Relaxed structures from a DFT study of an interstitial O at the 180° domain wall on (010) in polar orthorhombic (Pca21) HfO2

They can include metastable forms and reference structures, such as a clean host or a free molecule. Learned potentials proposed many of the starting structures, and made any amorphous part.

The defect with the wall at one place (Hf56O113, charge -2), relaxed in r2SCAN+rVV10:
169
Lattice="5.0433 5.2312 0 -5.0433 5.2312 0 0.0001 0.0002 35.0619" pbc="T T T"
O -1.214 1.362 0.225
O -3.735 6.471 0.225
O 1.308 6.471 0.225
O -1.214 6.593 0.226
Hf 0.087 2.788 1.157
Hf -2.434 5.045 1.157
Hf 2.609 5.045 1.157
Hf 0.088 8.019 1.157
O -3.083 3.275 2.113
O 1.96 3.275 2.113
O -0.561 4.558 2.113
O -0.561 9.789 2.113
O -0.554 1.935 2.875
O -3.075 5.897 2.876
O 1.968 5.897 2.876
O -0.553 7.167 2.876
Hf 0.11 0.165 3.853
Hf 0.11 5.396 3.854
Hf -2.412 7.668 3.853
Hf 2.631 7.668 3.854
O -1.142 3.833 4.793
O -3.665 3.999 4.792
O 1.379 3.999 4.795
O -1.144 9.065 4.792
O -1.16 1.219 5.203
O -1.16 6.449 5.204
O -3.682 6.615 5.203
O 1.362 6.614 5.204
Hf 0.108 2.778 6.195
Hf -2.416 5.054 6.195
Hf 2.631 5.053 6.196
Hf 0.108 8.011 6.195
O -3.097 3.289 7.141
O 1.943 3.292 7.147
O -0.58 4.538 7.147
O -0.572 9.776 7.139
O -0.597 1.912 7.863
O -3.116 5.917 7.862
O 1.926 5.921 7.864
O -0.596 7.145 7.863
Hf 0.094 0.158 8.893
Hf 0.094 5.392 8.886
Hf -2.429 7.676 8.895
Hf 2.62 7.673 8.886
O -1.137 3.821 9.82
O -3.663 3.999 9.803
O 1.37 4.016 9.809
O -1.149 9.059 9.794
O 1.335 1.387 10.202
O -1.177 6.443 10.217
O 3.862 6.454 10.215
O 1.344 6.616 10.213
Hf 0.097 2.778 11.24
Hf -2.416 5.034 11.235
Hf 2.606 5.074 11.238
Hf 0.105 8.007 11.233
O 1.962 3.28 12.114
O -0.575 9.793 12.101
O -3.104 3.273 12.16
O -0.592 4.533 12.21
O -3.153 5.926 12.834
O -0.645 1.944 12.899
O 1.919 5.912 12.923
O -0.582 7.13 12.891
Hf 0.018 0.164 13.872
Hf -2.419 7.672 13.866
Hf 0.083 5.361 13.999
Hf 2.568 7.704 13.991
O -1.197 9.141 14.707
O 1.358 3.892 14.762
O -3.753 3.983 14.768
O -1.204 3.881 15.022
O 1.288 1.378 15.101
O 3.792 6.465 15.248
O -1.216 6.444 15.252
O 1.293 6.611 15.296
Hf 0.118 2.647 16.252
Hf 2.603 4.961 16.272
Hf -2.628 5.233 16.282
Hf 0.032 8.095 16.27
O -2.054 8.291 16.975
O -0.323 10.001 16.992
O -3.055 3.428 17.099
O 0.634 4.419 17.081
O -3.73 6.548 17.589
O -0.816 2.225 17.961
O -1.618 5.584 17.989
O 2.425 5.772 18.15
O 0.183 7.306 18.16
Hf -0.128 0.359 18.83
Hf 0.223 5.335 18.834
Hf -2.252 7.462 18.814
Hf 2.418 7.747 18.848
O 1.343 3.89 19.837
O -3.78 4.079 19.818
O -1.212 9.098 19.793
O -1.228 3.845 19.909
O -3.711 6.555 20.174
O -1.209 1.302 20.366
O -1.178 6.536 20.372
O 1.322 6.529 20.362
Hf -2.446 5.057 21.144
Hf 0.082 2.784 21.16
Hf 2.59 5.023 21.153
Hf 0.074 8.047 21.156
O -3.098 3.291 22.164
O 1.959 3.273 22.185
O -0.555 4.548 22.193
O -0.583 9.784 22.178
O -3.077 5.889 22.946
O -0.533 1.963 22.982
O 1.998 5.87 22.977
O -0.526 7.2 22.977
Hf 2.623 7.66 23.843
Hf 0.096 0.18 23.856
Hf 0.11 5.411 23.854
Hf -2.414 7.657 23.861
O -3.71 3.868 24.833
O 1.335 3.862 24.842
O -1.189 3.973 24.841
O -1.189 9.205 24.842
O -1.157 1.235 25.3
O -1.156 6.465 25.298
O -3.677 6.597 25.293
O 1.369 6.607 25.3
Hf 0.055 2.787 26.169
Hf -2.464 5.046 26.172
Hf 2.577 5.05 26.173
Hf 0.059 8.02 26.17
O -1.813 3.283 27.181
O -4.334 4.551 27.179
O 0.707 4.553 27.179
O -1.813 8.515 27.18
O 0.678 1.946 27.944
O -1.844 5.888 27.947
O 3.199 5.888 27.948
O 0.677 7.178 27.946
Hf 0.02 0.17 28.868
Hf 0.019 5.402 28.868
Hf -2.502 7.665 28.867
Hf 2.541 7.665 28.869
O 1.292 3.843 29.855
O -1.229 3.991 29.855
O 3.814 3.991 29.855
O 1.292 9.075 29.855
O -1.247 1.379 30.278
O -3.769 6.456 30.277
O 1.274 6.456 30.278
O -1.248 6.611 30.277
Hf 0.022 2.783 31.205
Hf -2.5 5.052 31.205
Hf 2.544 5.052 31.204
Hf 0.022 8.014 31.205
O -1.84 3.282 32.185
O -4.361 4.553 32.185
O 0.682 4.552 32.185
O -1.84 8.513 32.185
O 0.686 1.945 32.952
O -1.836 5.889 32.952
O 3.207 5.889 32.952
O 0.685 7.176 32.952
Hf 0.039 0.173 33.902
Hf 0.039 5.404 33.902
Hf -2.482 7.661 33.902
Hf 2.561 7.661 33.902
O -1.181 3.856 34.837
O -3.703 3.977 34.837
O 1.34 3.977 34.838
O -1.181 9.087 34.837
